Relaxed structures from a DFT study of the coincidence interface of RhAl(110) with O-terminated α-quartz SiO2(0001)

They can include metastable forms and reference structures, such as a clean host or a free molecule. Learned potentials proposed many of the starting structures, and made any amorphous part.

A slab (Al40O72Rh40Si30), relaxed in r2SCAN with the first 18 atoms held:
182
Lattice="0 8.4245 0 -14.8926 0 0 0 0 30.2454" pbc="T T F"
Si -10.457 2.583 23.079
Si -5.493 2.583 23.079
Si -0.529 2.583 23.079
Si -12.94 6.795 23.079
Si -7.975 6.795 23.079
Si -3.011 6.795 23.079
O -11.931 2.348 23.718
O -6.967 2.348 23.718
O -2.003 2.348 23.718
O -14.413 6.56 23.718
O -9.449 6.56 23.718
O -4.485 6.56 23.718
O -14.413 3.079 24.245
O -9.449 3.079 24.245
O -4.485 3.079 24.245
O -11.931 7.292 24.245
O -6.967 7.292 24.245
O -2.003 7.292 24.245
Al -13.053 3.233 6.821
Al -10.089 3.232 6.843
Al -4.157 3.23 6.829
Al -1.178 3.233 6.805
Al -13.063 7.449 6.818
Al -10.087 7.444 6.842
Al -7.129 7.443 6.842
Al -4.169 7.44 6.823
Al -1.165 7.446 6.813
Rh -14.567 1.137 6.94
Al -7.14 3.228 6.85
Rh -14.562 5.348 6.947
Rh -11.576 1.129 6.979
Rh -8.609 1.125 7.013
Rh -5.644 1.13 6.989
Rh -2.668 1.122 6.963
Rh -11.577 5.341 6.98
Rh -8.611 5.344 6.999
Rh -5.645 5.333 6.99
Rh -2.66 5.343 6.954
Al -13.091 1.121 8.979
Al -10.095 1.123 9.024
Al -7.127 1.111 9.023
Al -4.144 1.111 9.016
Al -1.162 1.115 8.961
Rh -14.569 3.233 8.958
Rh -11.583 3.217 9.014
Rh -8.619 3.235 9.035
Rh -5.638 3.203 9.029
Rh -2.656 3.215 8.978
Al -13.071 5.329 8.973
Al -10.113 5.324 9.009
Al -7.116 5.322 9.019
Al -4.145 5.318 8.974
Al -1.16 5.327 8.976
Rh -14.56 7.444 8.964
Rh -8.609 7.426 9.046
Rh -5.641 7.447 9.007
Rh -2.659 7.44 8.982
Rh -11.589 7.457 9.004
Rh -14.583 1.105 11.036
Al -1.136 3.223 11.047
Rh -14.553 5.345 11.036
Rh -2.657 5.295 11.022
Al -1.176 7.428 11.016
Rh -11.614 1.139 11.094
Rh -8.627 1.135 11.109
Rh -5.638 1.056 11.139
Rh -2.63 1.129 11.098
Al -13.116 3.243 11.055
Al -7.119 3.192 11.107
Al -4.149 3.21 11.077
Rh -11.577 5.323 11.06
Rh -8.621 5.282 11.115
Rh -5.628 5.336 11.063
Al -13.067 7.412 11.087
Al -10.117 7.43 11.079
Al -7.12 7.437 11.136
Al -4.131 7.413 11.057
Al -10.114 3.223 11.186
Rh -14.61 3.058 13.019
Rh -5.612 3.172 13.031
Rh -2.611 3.218 13.015
Rh -2.661 7.243 12.982
Rh -14.581 7.395 12.999
Rh -11.599 7.365 13.036
Rh -8.668 7.384 13.042
Rh -11.766 3.24 13.082
Al -7.138 5.439 13.126
Rh -5.524 7.274 13.096
Al -10.203 1.239 13.201
Al -4.074 1.161 13.235
Rh -8.513 3.103 13.178
Al -1.07 5.321 13.201
Al -13.061 1.071 13.326
Al -10.063 5.262 13.35
Al -1.259 1.056 13.651
Al -6.749 1.009 13.768
Al -3.944 5.249 13.957
O -9.854 0.172 14.591
O -7.232 4.404 14.563
O -5.164 0.351 14.674
O -2.868 1.087 14.713
Al -13.67 5.886 14.7
O -0.387 0.016 14.852
O -2.792 4.236 14.938
O -12.632 4.45 14.856
O -0.456 5.247 15.02
O -12.913 1.085 15.099
O -7.788 1.555 15.081
O -10.342 5.568 15.069
O -5.169 5.748 15.144
Si -3.919 0.391 15.813
Si -8.818 0.519 15.82
Si -6.264 4.755 15.849
Si -14.035 0.258 15.875
Si -11.348 4.615 15.894
Si -1.552 4.441 15.971
O -13.377 7.134 16.19
O -10.584 3.274 16.308
O -3.144 7.512 16.33
O -7.953 7.671 16.296
O -0.779 3.104 16.409
O -5.472 3.455 16.365
O -4.534 1.172 17.05
O -7.169 5.342 17.029
O -9.661 1.034 17.079
O -14.612 0.869 17.235
O -12.073 5.204 17.22
O -2.133 5.273 17.199
Si -7.789 6.723 17.62
Si -10.274 2.415 17.665
Si -5.249 2.506 17.67
Si -12.806 6.539 17.735
Si -2.841 6.648 17.707
Si -0.37 2.273 17.773
O -9.234 6.519 18.289
O -11.658 2.206 18.434
O -6.671 2.235 18.352
O -4.257 6.43 18.41
O -1.751 2.095 18.55
O -14.191 6.388 18.491
O -11.712 7.414 18.501
O -14.138 3.046 18.602
O -9.151 3.112 18.572
O -6.716 7.343 18.638
O -1.753 7.361 18.642
O -4.18 3.138 18.675
Si -7.779 2.834 19.409
Si -10.325 7.099 19.362
Si -12.765 2.82 19.46
Si -2.833 2.831 19.534
Si -5.342 7.067 19.467
Si -0.397 7.079 19.505
O -14.762 0.074 20.014
O -9.835 0.065 19.981
O -4.82 0.062 20.002
O -7.297 4.249 19.989
O -12.325 4.257 20.007
O -2.304 4.263 20.018
O -10.544 6.004 20.505
O -7.986 1.757 20.572
O -5.528 6.013 20.649
O -12.955 1.789 20.659
O -3.075 1.834 20.749
O -0.59 6.056 20.707
Si -8.938 0.623 21.241
Si -11.421 4.845 21.243
Si -13.893 0.631 21.29
Si -3.991 0.621 21.305
Si -6.454 4.832 21.27
Si -1.482 4.844 21.309
O -10.493 3.677 21.827
O -5.524 3.651 21.827
O -0.539 3.669 21.842
O -12.972 7.868 21.83
O -8.032 7.858 21.815
O -3.05 7.86 21.827
O -14.888 1.209 22.39
O -9.906 1.233 22.352
O -4.994 1.182 22.41
O -12.381 5.443 22.366
O -7.442 5.421 22.376
O -2.49 5.405 22.407

A slab (Al41O72Rh41Si30), relaxed in r2SCAN with the first 18 atoms held:
184
Lattice="0 8.4245 0 -14.8926 0 0 0 0 30.2454" pbc="T T F"
Si -11.881 1.629 23.079
Si -6.917 1.629 23.079
Si -1.953 1.629 23.079
Si -14.364 5.841 23.079
Si -9.399 5.841 23.079
Si -4.435 5.841 23.079
O -10.408 1.864 23.718
O -5.444 1.864 23.718
O -0.479 1.864 23.718
O -12.89 6.077 23.718
O -7.926 6.077 23.718
O -2.961 6.077 23.718
O -12.89 1.133 24.245
O -7.926 1.133 24.245
O -2.961 1.133 24.245
O -10.408 5.345 24.245
O -5.444 5.345 24.245
O -0.479 5.345 24.245
Al -13.032 1.289 6.533
Al -10.062 1.287 6.542
Al -7.079 1.292 6.53
Al -4.101 1.293 6.545
Al -1.129 1.29 6.534
Al -13.041 5.504 6.55
Al -4.099 5.511 6.543
Al -1.124 5.509 6.543
Al -10.065 5.504 6.553
Al -7.076 5.505 6.554
Rh -14.533 3.4 6.676
Rh -11.551 3.393 6.675
Rh -8.569 3.395 6.683
Rh -5.582 3.403 6.688
Rh -2.612 3.394 6.687
Rh -14.526 7.604 6.694
Rh -11.553 7.611 6.696
Rh -8.573 7.602 6.694
Rh -5.591 7.612 6.697
Rh -2.609 7.62 6.687
Rh -14.529 1.288 8.685
Rh -11.555 1.304 8.716
Rh -8.563 1.284 8.704
Rh -5.592 1.293 8.717
Rh -2.605 1.287 8.729
Al -13.062 3.404 8.696
Al -10.059 3.401 8.692
Al -7.071 3.406 8.69
Al -4.09 3.41 8.708
Al -1.115 3.411 8.698
Rh -14.53 5.508 8.739
Rh -11.557 5.491 8.711
Rh -8.572 5.507 8.725
Rh -5.584 5.516 8.735
Rh -2.609 5.517 8.703
Al -13.039 7.605 8.723
Al -10.073 7.606 8.716
Al -7.08 7.611 8.714
Al -4.1 7.613 8.709
Al -1.114 7.607 8.724
Al -13.101 1.291 10.759
Al -10.035 1.313 10.766
Al -7.07 1.292 10.797
Al -4.122 1.307 10.764
Al -1.067 1.306 10.76
Rh -14.533 3.384 10.803
Rh -11.562 3.416 10.776
Rh -8.535 3.399 10.763
Rh -5.584 3.412 10.779
Rh -2.597 3.431 10.758
Al -13.067 5.522 10.83
Al -10.078 5.481 10.827
Al -7.067 5.515 10.804
Al -4.087 5.508 10.82
Al -1.119 5.507 10.834
Rh -14.537 7.622 10.837
Rh -11.552 7.605 10.768
Rh -8.572 7.594 10.791
Rh -5.59 7.63 10.842
Rh -2.615 7.592 10.789
Rh -11.643 1.178 12.666
Rh -8.549 1.283 12.728
Rh -2.582 1.338 12.686
Rh -8.567 5.565 12.749
Rh -14.541 1.358 12.81
Rh -5.565 1.416 12.786
Rh -14.55 5.498 12.814
Rh -5.564 5.464 12.77
Rh -11.592 5.649 12.791
Rh -2.622 5.589 12.818
Al -12.933 3.429 13.015
Rh -10.123 3.383 12.969
Al -3.986 3.413 13.018
Al -7.102 7.627 13.049
Al -4.126 7.661 13.029
Al -1.185 7.655 13.04
Al -7.108 3.383 13.058
Al -10.018 7.62 13.076
Al -1.136 3.274 13.759
Al -13.142 7.673 13.822
O -2.708 4.086 14.495
O -7.689 4.234 14.499
O -6.765 7.117 14.708
O -9.943 8.299 14.731
O -14.355 0.234 14.83
O -1.566 7.231 14.767
O -4.503 8.216 14.842
Al -11.325 2.183 14.902
O -12.609 3.488 14.859
Al -3.233 1.037 14.974
O -9.785 2.891 15.227
O -12.188 7.052 15.206
O -0.219 3.029 15.259
O -4.182 2.355 15.621
Si -8.596 3.847 15.795
Si -5.888 7.935 15.775
Si -0.685 8.126 15.778
Si -11.007 7.903 15.882
Si -13.826 3.657 15.986
Si -3.424 3.726 15.979
O -6.728 0.796 16.26
O -1.876 0.849 16.268
O -11.699 1.011 16.291
O -4.383 4.92 16.405
O -14.219 5.157 16.383
O -9.321 5.151 16.388
O -7.657 3.137 16.891
O -2.33 3.34 17.11
O -5.287 7.237 17.081
O -0.126 7.489 17.125
O -13.049 2.974 17.244
O -10.295 7.384 17.209
Si -7.092 1.757 17.539
Si -2.024 1.852 17.69
Si -4.625 5.899 17.7
Si -9.569 6.014 17.742
Si -14.465 6.068 17.716
Si -12.138 1.752 17.791
O -0.592 1.812 18.355
O -5.742 1.986 18.375
O -10.715 2.055 18.426
O -13.055 6.233 18.44
O -3.192 6.171 18.364
O -8.14 6.252 18.42
O -8.259 1.14 18.464
O -3.24 1.238 18.513
O -13.075 0.869 18.721
O -10.615 5.286 18.713
O -5.688 5.26 18.699
O -0.695 5.426 18.658
Si -9.563 1.384 19.41
Si -4.62 1.413 19.406
Si -2.109 5.593 19.45
Si -14.468 1.238 19.509
Si -12.007 5.576 19.506
Si -7.076 5.598 19.481
O -12.546 4.154 20.014
O -7.605 4.189 20.017
O -2.568 4.151 19.986
O -10.056 8.388 19.974
O -5.035 8.399 19.984
O -0.139 8.281 20.051
O -14.301 2.375 20.611
O -9.34 2.406 20.611
O -4.407 2.461 20.585
O -6.857 6.664 20.643
O -11.826 6.624 20.692
O -2.002 6.626 20.663
Si -13.415 3.575 21.277
Si -8.45 3.587 21.279
Si -3.462 3.599 21.255
Si -10.89 7.815 21.273
Si -5.91 7.827 21.26
Si -1.049 7.764 21.312
O -11.828 0.566 21.821
O -6.844 0.582 21.809
O -1.94 0.56 21.825
O -14.346 4.757 21.826
O -9.394 4.752 21.842
O -4.383 4.78 21.816
O -12.434 2.998 22.389
O -7.467 3.002 22.39
O -2.493 2.994 22.366
O -9.892 7.229 22.371
O -4.945 7.225 22.377
O -0.054 7.203 22.417

A slab (Al43O72Rh43Si30), relaxed in r2SCAN with the first 18 atoms held:
188
Lattice="0 8.4245 0 -14.8926 0 0 0 0 30.2454" pbc="T T F"
Si -10.457 2.583 23.079
Si -5.493 2.583 23.079
Si -0.529 2.583 23.079
Si -12.94 6.795 23.079
Si -7.975 6.795 23.079
Si -3.011 6.795 23.079
O -11.931 2.348 23.718
O -6.967 2.348 23.718
O -2.003 2.348 23.718
O -14.413 6.56 23.718
O -9.449 6.56 23.718
O -4.485 6.56 23.718
O -14.413 3.079 24.245
O -9.449 3.079 24.245
O -4.485 3.079 24.245
O -11.931 7.292 24.245
O -6.967 7.292 24.245
O -2.003 7.292 24.245
Al -12.573 2.83 5.732
Al -0.673 2.82 5.746
Al -12.568 7.034 5.748
Al -9.572 7.039 5.749
Al -9.568 2.826 5.758
Al -6.594 2.823 5.771
Al -3.647 2.818 5.757
Al -6.594 7.028 5.771
Al -3.638 7.024 5.761
Al -0.68 7.027 5.753
Rh -14.072 0.715 5.857
Rh -11.077 0.724 5.87
Rh -8.083 0.718 5.885
Rh -5.11 0.711 5.897
Rh -2.156 0.708 5.878
Rh -14.069 4.93 5.87
Rh -11.066 4.937 5.876
Rh -8.089 4.925 5.91
Rh -5.122 4.923 5.914
Rh -2.156 4.92 5.895
Al -12.587 0.718 7.872
Al -9.577 0.722 7.877
Al -6.574 0.712 7.911
Al -3.618 0.702 7.929
Al -0.684 0.702 7.886
Rh -14.072 2.816 7.882
Rh -11.084 2.841 7.894
Rh -8.08 2.825 7.931
Rh -5.104 2.81 7.942
Rh -2.162 2.814 7.917
Al -12.571 4.936 7.878
Al -9.589 4.938 7.936
Al -3.649 4.917 7.941
Al -0.671 4.921 7.914
Rh -14.076 7.032 7.892
Rh -11.073 7.043 7.902
Rh -8.088 7.032 7.917
Rh -5.1 7.027 7.945
Rh -2.158 7.012 7.925
Al -6.588 4.922 7.951
Rh -14.082 0.702 9.936
Rh -11.081 0.737 9.922
Rh -8.078 0.711 9.942
Rh -14.069 4.912 9.939
Rh -5.075 0.704 10.021
Rh -2.143 0.669 9.967
Al -12.592 2.831 9.955
Al -6.533 2.797 10.04
Al -0.681 2.8 9.957
Al -9.621 2.863 9.96
Rh -8.088 4.933 10.006
Rh -5.109 4.891 10.038
Rh -2.152 4.911 9.997
Rh -11.131 4.965 10.012
Al -12.584 7.043 9.951
Al -9.587 7.017 10.012
Al -6.581 7.043 9.986
Al -0.679 7.022 10.022
Al -3.634 2.821 10.083
Al -3.617 6.995 10.105
Rh -8.058 2.855 11.9
Rh -2.118 2.643 12.029
Rh -14.076 2.837 11.971
Rh -11.168 2.831 11.952
Rh -5.142 6.842 12.048
Rh -14.069 6.949 11.983
Rh -8.033 7.01 11.984
Rh -11.109 7.155 11.991
Al -12.693 0.676 12.063
Al -9.364 0.743 12.081
Al -0.739 4.832 12.118
Rh -5.028 2.866 12.238
Rh -9.59 4.896 12.232
Rh -2.082 7.083 12.166
Rh -6.557 0.677 12.25
Al -12.395 5.062 12.628
Al -3.837 0.593 12.677
Al -0.569 0.815 12.734
Al -6.74 4.932 12.676
Rh -10.988 0.942 13.758
Al -12.855 2.748 14.032
Al -9.754 6.74 14.027
Al -6.864 2.573 14.104
Al -3.251 3.168 14.133
Al -0.498 6.951 14.08
Al -3.781 6.414 14.228
O -12.314 4.411 14.439
O -4.087 8.308 14.4
O -0.08 0.21 14.539
O -6.91 4.385 14.457
O -2.744 4.758 14.812
O -9.479 8.31 14.77
O -7.725 1.789 15.344
O -10.274 5.802 15.342
O -5.079 6.002 15.32
O -13.057 1.811 15.436
O -2.997 1.988 15.376
O -0.512 5.941 15.435
Si -11.399 4.788 15.815
Si -6.132 4.93 15.846
Si -14.028 0.614 15.876
Si -3.736 0.648 15.857
Si -8.634 0.633 15.974
Si -1.558 4.886 16.024
O -10.696 3.436 16.32
O -5.438 3.546 16.341
O -13.155 7.767 16.325
O -0.781 3.531 16.387
O -2.881 7.874 16.536
O -7.732 7.893 16.587
O -4.945 1.072 16.848
O -12.425 5.351 16.912
O -7.198 5.42 16.94
O -0.129 1.079 17.035
O -9.749 1.156 17.007
O -2.374 5.421 17.288
Si -10.375 2.514 17.633
Si -5.403 2.465 17.587
Si -12.92 6.743 17.59
Si -0.527 2.521 17.661
Si -7.802 6.729 17.712
Si -2.902 6.852 17.829
O -6.86 2.302 18.234
O -9.304 6.495 18.232
O -14.327 6.537 18.335
O -11.762 2.231 18.38
O -1.903 2.305 18.43
O -4.394 6.645 18.355
O -14.239 3.07 18.599
O -9.287 3.189 18.609
O -11.774 7.292 18.573
O -4.365 2.999 18.685
O -6.877 7.199 18.923
O -1.885 7.408 18.916
Si -12.852 2.846 19.426
Si -7.885 2.874 19.381
Si -10.366 7.041 19.358
Si -2.971 2.867 19.51
Si -0.416 7.081 19.522
Si -5.405 7.075 19.561
O -9.861 0.009 19.982
O -12.359 4.267 19.985
O -7.323 4.255 19.987
O -14.758 0.05 20.073
O -4.934 0.08 20.107
O -2.484 4.292 20.066
O -8.048 1.762 20.523
O -10.504 5.953 20.526
O -12.994 1.821 20.646
O -0.532 5.945 20.643
O -3.084 1.807 20.7
O -5.424 5.938 20.686
Si -8.966 0.609 21.217
Si -11.445 4.83 21.223
Si -13.879 0.642 21.307
Si -3.992 0.625 21.325
Si -6.449 4.814 21.258
Si -1.515 4.822 21.277
O -5.546 3.607 21.807
O -0.597 3.617 21.804
O -10.526 3.662 21.828
O -8.035 7.878 21.832
O -3.046 7.859 21.83
O -12.937 7.898 21.86
O -14.858 1.201 22.439
O -9.913 1.231 22.35
O -12.394 5.444 22.356
O -7.421 5.432 22.368
O -2.443 5.421 22.428
O -4.939 1.18 22.482

A slab (Al41O72Rh41Si30), relaxed in r2SCAN with the first 18 atoms held:
184
Lattice="0 8.4245 0 -14.8926 0 0 0 0 30.2454" pbc="T T F"
Si -10.457 2.583 23.079
Si -5.493 2.583 23.079
Si -0.529 2.583 23.079
Si -12.94 6.795 23.079
Si -7.975 6.795 23.079
Si -3.011 6.795 23.079
O -11.931 2.348 23.718
O -6.967 2.348 23.718
O -2.003 2.348 23.718
O -14.413 6.56 23.718
O -9.449 6.56 23.718
O -4.485 6.56 23.718
O -14.413 3.079 24.245
O -9.449 3.079 24.245
O -4.485 3.079 24.245
O -11.931 7.292 24.245
O -6.967 7.292 24.245
O -2.003 7.292 24.245
Al -13.988 2.935 6.635
Al -10.995 2.933 6.628
Al -7.973 2.932 6.648
Al -10.989 7.142 6.629
Al -7.979 7.14 6.636
Al -4.987 2.935 6.658
Al -2.044 2.934 6.669
Al -13.982 7.144 6.655
Al -4.997 7.143 6.667
Al -2.037 7.146 6.675
Rh -12.49 0.822 6.785
Rh -9.484 0.834 6.759
Rh -6.487 0.824 6.802
Rh -3.517 0.825 6.83
Rh -0.557 0.832 6.83
Rh -12.484 5.046 6.778
Rh -9.485 5.029 6.753
Rh -6.491 5.035 6.797
Rh -3.517 5.046 6.831
Rh -0.563 5.037 6.827
Al -10.994 0.817 8.762
Al -8.006 0.819 8.769
Al -4.988 0.828 8.823
Rh -12.493 2.921 8.784
Rh -9.494 2.946 8.798
Rh -6.487 2.933 8.839
Al -13.959 5.041 8.817
Al -10.994 5.04 8.774
Al -7.989 5.037 8.784
Al -5.019 5.037 8.827
Rh -9.489 7.124 8.769
Rh -6.5 7.138 8.844
Rh -12.474 7.155 8.83
Rh -0.553 7.156 8.85
Al -13.957 0.818 8.862
Al -2.034 0.825 8.851
Rh -3.522 2.945 8.859
Rh -0.554 2.919 8.874
Al -2.025 5.038 8.857
Rh -3.523 7.135 8.885
Rh -9.502 0.799 10.784
Al -11.053 2.942 10.806
Rh -6.505 0.823 10.861
Rh -3.522 0.868 10.927
Al -13.954 2.932 10.904
Al -7.976 2.934 10.856
Al -2.027 2.92 10.948
Rh -12.46 5.024 10.858
Rh -3.541 4.997 10.949
Rh -9.488 5.052 10.851
Rh -0.543 5.076 10.922
Al -13.94 7.138 10.926
Al -10.984 7.142 10.883
Al -8.018 7.133 10.892
Al -5.024 7.141 10.944
Rh -12.435 0.84 10.971
Rh -0.552 0.766 10.991
Al -5.003 2.933 10.988
Rh -6.506 5.027 10.953
Al -2.026 7.148 10.958
Rh -9.601 2.821 12.715
Rh -0.501 2.954 12.847
Al -8.085 0.791 12.882
Rh -6.552 2.865 12.943
Rh -12.474 3.006 12.878
Rh -12.48 6.961 12.863
Rh -9.535 7.097 12.866
Rh -6.589 7.161 12.912
Rh -3.502 7.17 12.862
Al -4.995 0.871 12.986
Rh -3.444 2.891 13.01
Al -8.062 5.009 13.031
Al -2.04 5.118 13.013
Rh -0.479 7.053 12.973
Al -13.894 0.876 13.106
Al -4.981 5.027 13.124
Al -10.892 5.009 13.155
Al -11.121 0.844 13.559
Al -1.75 0.799 13.574
Al -13.903 4.983 13.831
O -4.882 0.092 14.64
O -0.157 0.234 14.561
O -12.729 0.94 14.641
O -2.52 4.399 14.573
O -5.566 5.597 14.713
O -7.788 4.357 14.824
O -10.118 8.341 14.755
Rh -6.741 0.932 14.855
O -2.737 1.451 14.909
O -0.309 5.611 14.919
Al -9.313 3.381 15.05
O -12.886 4.004 14.984
O -10.483 5.019 14.981
O -8.47 1.851 15.598
Si -13.852 0.356 15.74
Si -3.783 0.575 15.79
Si -1.433 4.727 15.752
Si -6.474 4.789 15.774
Si -11.669 4.426 15.946
Si -9.228 0.438 16
O -0.637 3.443 16.3
O -5.641 3.542 16.344
O -13.144 7.472 16.333
O -10.638 3.178 16.429
O -2.975 7.759 16.388
O -8.032 7.87 16.441
O -14.467 1.221 16.933
O -4.701 1.251 16.919
O -2.204 5.406 16.982
O -7.16 5.519 17.017
O -12.184 5.234 17.204
O -10.171 0.791 17.252
Si -0.368 2.499 17.594
Si -5.308 2.585 17.629
Si -12.854 6.634 17.72
Si -2.846 6.734 17.654
Si -7.812 6.824 17.705
Si -10.445 2.261 17.861
O -1.789 2.182 18.278
O -9.263 6.534 18.32
O -4.313 6.505 18.272
O -6.695 2.263 18.364
O -14.274 6.423 18.408
O -11.87 2.299 18.51
O -9.206 2.93 18.599
O -4.194 3.184 18.598
O -14.283 3.168 18.675
O -11.765 7.321 18.665
O -1.821 7.317 18.734
O -6.751 7.426 18.723
Si -7.798 2.799 19.447
Si -2.807 2.843 19.397
Si -10.346 7.077 19.439
Si -5.325 7.072 19.438
Si -0.415 7.062 19.507
Si -12.947 2.928 19.566
O -2.265 4.249 19.95
O -4.781 0.038 20.003
O -14.768 0.064 20.002
O -9.851 0.066 20.015
O -7.376 4.245 19.99
O -12.395 4.338 20.066
O -7.969 1.734 20.613
O -3.008 1.795 20.583
O -5.509 5.949 20.556
O -10.471 5.969 20.579
O -13.074 1.862 20.735
O -0.543 6.024 20.706
Si -6.466 4.826 21.244
Si -13.944 0.619 21.31
Si -8.939 0.611 21.276
Si -3.927 0.639 21.267
Si -11.415 4.846 21.283
Si -1.484 4.83 21.277
O -10.505 3.635 21.797
O -5.552 3.642 21.809
O -0.552 3.65 21.828
O -8.021 7.849 21.814
O -12.984 7.87 21.825
O -3.01 7.886 21.841
O -9.906 1.218 22.381
O -4.921 1.232 22.362
O -0.05 1.171 22.419
O -12.35 5.437 22.42
O -7.427 5.438 22.355
O -2.507 5.414 22.353

A slab (Al41O72Rh41Si30), relaxed in r2SCAN with the first 18 atoms held:
184
Lattice="0 8.4245 0 -14.8926 0 0 0 0 30.2454" pbc="T T F"
Si -10.457 2.583 23.079
Si -5.493 2.583 23.079
Si -0.529 2.583 23.079
Si -12.94 6.795 23.079
Si -7.975 6.795 23.079
Si -3.011 6.795 23.079
O -11.931 2.348 23.718
O -6.967 2.348 23.718
O -2.003 2.348 23.718
O -14.413 6.56 23.718
O -9.449 6.56 23.718
O -4.485 6.56 23.718
O -14.413 3.079 24.245
O -9.449 3.079 24.245
O -4.485 3.079 24.245
O -11.931 7.292 24.245
O -6.967 7.292 24.245
O -2.003 7.292 24.245
Al -13.734 3.022 6.635
Al -10.732 3.023 6.62
Al -7.699 3.019 6.64
Al -13.728 7.233 6.646
Al -10.727 7.229 6.617
Al -7.702 7.225 6.629
Rh -9.215 0.921 6.74
Al -4.711 3.02 6.656
Al -1.783 3.02 6.676
Rh -9.216 5.118 6.744
Al -4.723 7.226 6.666
Al -1.777 7.231 6.679
Rh -12.23 0.915 6.765
Rh -6.211 0.908 6.794
Rh -3.249 0.909 6.838
Rh -0.301 0.921 6.827
Rh -12.224 5.134 6.773
Rh -6.213 5.119 6.8
Rh -3.248 5.13 6.849
Rh -0.305 5.124 6.837
Al -10.731 0.905 8.736
Al -7.733 0.904 8.749
Al -13.702 0.906 8.836
Al -4.716 0.908 8.827
Rh -12.232 3.014 8.778
Rh -9.226 3.029 8.782
Rh -6.211 3.015 8.831
Al -13.7 5.126 8.826
Al -10.729 5.127 8.762
Al -7.715 5.123 8.778
Rh -12.215 7.24 8.811
Rh -9.222 7.217 8.753
Rh -6.225 7.22 8.839
Al -1.772 0.908 8.86
Rh -3.255 3.031 8.872
Rh -0.293 3.017 8.878
Al -4.745 5.119 8.851
Al -1.761 5.119 8.888
Rh -3.257 7.212 8.899
Rh -0.291 7.229 8.851
Rh -9.239 0.886 10.771
Al -10.789 3.033 10.791
Al -7.694 3.023 10.828
Rh -9.22 5.141 10.822
Rh -12.172 0.927 10.915
Rh -6.243 0.898 10.851
Rh -3.269 0.947 10.938
Rh -0.277 0.869 10.938
Al -13.692 3.023 10.91
Rh -12.199 5.115 10.868
Al -13.679 7.228 10.92
Al -10.729 7.222 10.856
Al -7.745 7.211 10.871
Al -4.741 3.013 10.994
Al -1.769 3 10.967
Rh -6.232 5.109 10.961
Rh -3.264 5.066 11
Rh -0.267 5.161 10.983
Al -4.757 7.213 10.96
Al -1.766 7.231 10.959
Rh -9.31 2.959 12.67
Al -7.823 0.872 12.836
Rh -9.274 7.151 12.824
Rh -6.3 2.948 12.935
Rh -0.274 2.898 12.861
Rh -12.196 3.018 12.871
Rh -12.221 7.098 12.852
Rh -6.348 7.227 12.911
Rh -0.245 7.231 12.944
Rh -3.233 7.254 12.873
Al -4.765 0.931 13.004
Rh -3.208 2.933 13.026
Al -7.817 5.085 13.042
Al -13.594 0.926 13.112
Al -10.666 5.098 13.133
Al -1.738 5.179 13.142
Al -10.709 0.911 13.195
Al -4.695 5.106 13.215
Al -13.732 5.076 13.62
Al -1.574 0.885 13.795
O -10.033 0.04 14.644
O -2.65 4.436 14.571
O -0.404 5.336 14.62
O -4.799 0.177 14.665
O -13.042 1.042 14.802
O -12.783 4.133 14.85
O -7.657 4.43 14.828
O -5.417 5.652 14.756
O -0.441 8.353 14.84
Rh -6.637 1.03 14.858
O -2.7 1.561 15.013
O -10.364 5.084 14.983
Al -9.204 3.475 15.051
O -8.399 1.929 15.583
Si -1.48 4.635 15.722
Si -14.052 0.288 15.821
Si -6.362 4.857 15.796
Si -9.184 0.516 15.939
Si -3.744 0.648 15.857
Si -11.603 4.481 15.888
O -0.665 3.391 16.309
O -10.601 3.215 16.373
O -5.564 3.598 16.387
O -13.239 7.424 16.364
O -2.965 7.809 16.432
O -8.013 7.921 16.403
O -2.133 5.452 16.926
O -4.697 1.288 16.978
O -7.089 5.592 17.011
O -14.643 1.11 17.072
O -10.145 0.829 17.189
O -12.161 5.226 17.167
Si -0.437 2.463 17.645
Si -5.326 2.619 17.675
Si -12.848 6.609 17.721
Si -2.807 6.746 17.654
Si -7.774 6.893 17.677
Si -10.464 2.287 17.805
O -1.882 2.232 18.307
O -6.752 2.297 18.329
O -4.269 6.487 18.279
O -9.21 6.567 18.309
O -11.907 2.315 18.425
O -14.221 6.355 18.49
O -9.258 2.951 18.606
O -11.73 7.315 18.622
O -14.328 3.153 18.694
O -4.27 3.21 18.71
O -1.776 7.292 18.74
O -6.702 7.492 18.69
Si -7.842 2.814 19.439
Si -10.325 7.073 19.415
Si -5.298 7.081 19.423
Si -12.954 2.919 19.53
Si -2.856 2.882 19.46
Si -0.381 7.044 19.534
O -4.738 0.04 19.997
O -14.753 0.059 20.009
O -9.859 0.062 20.015
O -7.397 4.248 19.993
O -12.389 4.321 20.044
O -2.285 4.288 19.975
O -10.463 5.95 20.542
O -5.529 5.957 20.533
O -7.984 1.736 20.598
O -3.007 1.829 20.648
O -13.042 1.849 20.702
O -0.543 6.041 20.759
Si -6.472 4.827 21.235
Si -13.922 0.626 21.304
Si -8.946 0.61 21.271
Si -3.922 0.643 21.284
Si -11.415 4.841 21.26
Si -1.484 4.841 21.301
O -10.508 3.637 21.798
O -5.556 3.644 21.806
O -0.556 3.649 21.829
O -12.97 7.879 21.834
O -8.024 7.852 21.814
O -3.002 7.887 21.847
O -9.906 1.218 22.382
O -4.937 1.221 22.369
O -0.029 1.184 22.411
O -12.348 5.448 22.395
O -7.421 5.441 22.356
O -2.512 5.404 22.382
